Relaxed structures from a DFT study of gaseous TeO2F2; name: difluorodioxotellurium

They can include metastable forms and fragments. An ion may have rearranged or come apart. Learned potentials proposed many of the starting structures.

The neutral form of TeO2F2 (2 F, 2 O and 1 Te atoms, singlet), relaxed in ωB97X-D3(BJ):
5
pbc="F F F"
Te 0.184 0.071 -0.059
O 1.262 -1.123 -0.758
O 0.455 1.782 0.214
F -0.459 -0.637 1.522
F -1.442 -0.092 -0.92

The cation of TeO2F2 (2 F, 2 O and 1 Te atoms, charge +1, doublet), relaxed in ωB97X-D3(BJ):
5
pbc="F F F"
Te -0.16 0.047 -0.054
O -1.763 0.451 -0.601
O 1.076 1.45 0.276
F 0.846 -1.038 -1.093
F 0 -0.91 1.472

The anion of TeO2F2 (2 F, 2 O and 1 Te atoms, charge -1, doublet), relaxed in ωB97X-D3(BJ):
5
pbc="F F F"
Te -0.156 -0.047 0.052
O 1.003 -1.193 -0.692
O 0.444 1.634 0.21
F 0.064 -0.615 1.963
F -1.355 0.221 -1.533
